Relaxed surfaces of FeNi4 (Cmmm)

Miller indices refer to the conventional cell with roughly a = 17.5 Å, b = 3.5 Å, c = 3.5 Å. A slab's termination, or an adsorbate's site, needn't be the most stable one. Unless it was free, the lattice is the bulk crystal's, which may come from another functional.

A (221) slab (14 Fe and 56 Ni atoms, net moment 85.4 μB), relaxed in r2SCAN with the first 26 atoms held:
70
Lattice="7.8529 0 0 0.7836 8.8843 0 0 0 24.795" pbc="T T F"
Ni 4.706 7.851 10.469
Fe 6.277 2.571 10.619
Ni 0.779 6.124 10.779
Ni 2.351 0.832 10.932
Ni 4.706 4.423 11.084
Fe 7.061 7.977 11.244
Ni 0.779 2.697 11.394
Ni 3.134 6.289 11.547
Ni 4.706 0.97 11.704
Ni 7.061 4.536 11.861
Ni 1.563 8.128 12.014
Fe 3.134 2.848 12.164
Ni 5.489 6.402 12.324
Ni 7.061 1.109 12.476
Ni 1.563 4.7 12.629
Fe 3.918 8.254 12.788
Ni 5.489 2.974 12.939
Ni 7.844 6.566 13.091
Ni 1.563 1.247 13.248
Ni 3.918 4.813 13.406
Ni 6.273 8.405 13.558
Fe 7.844 3.125 13.709
Ni 2.346 6.679 13.868
Ni 3.918 1.386 14.021
Ni 6.273 4.978 14.173
Fe 0.775 8.531 14.333
Ni 6.256 0.149 7.227
Ni 0.792 3.734 7.37
Ni 3.106 7.299 7.51
Fe 4.697 2.017 7.644
Ni 7.109 5.595 7.81
Ni 0.761 0.281 7.9
Ni 3.141 3.89 8.052
Fe 5.482 7.383 8.141
Ni 7.069 2.161 8.309
Ni 1.586 5.719 8.458
Ni 3.155 0.396 8.577
Ni 5.5 4.016 8.733
Ni 7.854 7.559 8.928
Fe 1.61 2.256 9.003
Ni 3.93 5.835 9.229
Ni 5.48 0.547 9.4
Ni 7.851 4.128 9.558
Fe 2.336 7.708 9.698
Ni 3.914 2.42 9.844
Ni 6.269 6.006 10.015
Ni 7.848 0.702 10.17
Ni 2.344 4.261 10.334
Ni 2.345 3.251 14.482
Ni 4.703 6.84 14.614
Ni 6.29 1.522 14.793
Ni 0.782 5.094 14.938
Ni 3.123 8.686 15.107
Fe 4.717 3.396 15.25
Ni 7.05 6.972 15.38
Ni 0.771 1.688 15.617
Ni 3.126 5.266 15.722
Fe 5.428 8.837 15.927
Ni 7.064 3.517 16.032
Ni 1.545 7.09 16.219
Ni 3.105 1.824 16.364
Ni 5.478 5.377 16.491
Ni 7.047 0.066 16.607
Fe 1.575 3.737 16.765
Ni 3.914 7.204 16.895
Ni 5.456 1.899 17.019
Ni 7.785 5.52 17.136
Fe 1.61 0.169 17.289
Ni 3.945 3.789 17.429
Ni 6.256 7.381 17.564

A (201) slab (8 Fe and 32 Ni atoms, net moment 48.2 μB), relaxed in r2SCAN with the first 14 atoms held:
40
Lattice="3.5081 0 0 -1.754 9.4238 0 0 0 26.8566" pbc="T T F"
Ni 1.754 4.901 11.306
Ni 0 8.812 11.628
Ni 0 3.274 11.96
Ni 1.754 7.16 12.291
Ni 1.754 1.646 12.613
Fe 0 5.568 12.931
Ni 0 0.018 13.267
Ni 1.754 3.928 13.589
Ni 0 7.838 13.912
Fe 0 2.289 14.248
Ni 1.754 6.211 14.565
Ni 1.754 0.697 14.887
Ni 0 4.583 15.219
Ni 1.754 8.469 15.551
Ni 1.754 1.285 7.221
Ni 0 5.222 7.524
Fe 1.754 9.099 7.761
Ni 1.754 3.599 8.086
Ni 0 7.508 8.379
Ni 0 1.983 8.701
Ni 1.754 5.896 9.002
Ni 1.754 0.329 9.369
Fe 0 4.244 9.662
Ni 1.754 8.122 10.01
Ni 1.754 2.617 10.351
Ni 0 6.523 10.654
Fe 0 0.982 10.984
Ni 1.754 2.953 15.876
Fe 0 6.874 16.209
Ni 0 1.333 16.507
Ni 1.754 5.26 16.845
Ni 0 9.141 17.162
Fe 0 3.606 17.507
Ni 1.754 7.5 17.887
Ni 1.754 1.953 18.16
Ni 0 5.875 18.457
Ni 0 0.353 18.777
Ni 1.754 4.212 19.037
Fe 0 8.268 19.344
Ni 0 2.603 19.635

A (601) slab (10 Fe and 40 Ni atoms, net moment 61 μB), relaxed in r2SCAN with the first 18 atoms held:
50
Lattice="3.5081 0 0 -1.754 13.6942 0 0 0 25.118" pbc="T T F"
Ni 1.754 2.935 10.663
Ni 1.754 0.48 10.871
Ni 0 11.702 11.1
Fe 0 9.238 11.318
Ni 0 6.759 11.556
Fe 0 4.279 11.794
Ni 0 1.815 12.013
Ni 1.754 13.037 12.242
Ni 1.754 10.582 12.45
Ni 1.754 8.11 12.678
Ni 1.754 5.639 12.906
Ni 1.754 3.183 13.114
Ni 1.754 0.711 13.343
Fe 0 11.942 13.562
Ni 0 9.462 13.8
Fe 0 6.982 14.038
Ni 0 4.518 14.256
Ni 0 2.046 14.485
Ni 0 1.373 7.208
Fe 1.754 12.601 7.403
Ni 1.754 10.098 7.629
Ni 1.754 7.626 7.827
Ni 1.754 5.163 8.045
Ni 1.754 2.692 8.227
Ni 1.754 0.211 8.387
Ni 0 11.455 8.569
Ni 0 8.999 8.834
Fe 0 6.509 9.038
Ni 0 4.045 9.287
Fe 0 1.597 9.548
Ni 1.754 12.807 9.767
Ni 1.754 10.339 10.001
Ni 1.754 7.874 10.211
Ni 1.754 5.404 10.443
Ni 1.754 13.295 14.698
Ni 1.754 10.814 14.912
Ni 1.754 8.343 15.143
Ni 1.754 5.882 15.352
Ni 1.754 3.418 15.574
Fe 1.754 0.952 15.9
Ni 0 12.167 16.052
Fe 0 9.7 16.318
Ni 0 7.212 16.527
Ni 0 4.754 16.783
Ni 0 2.326 16.885
Ni 1.754 13.517 17.088
Ni 1.754 11.031 17.3
Ni 1.754 8.574 17.53
Ni 1.754 6.103 17.725
Fe 1.754 3.558 17.918
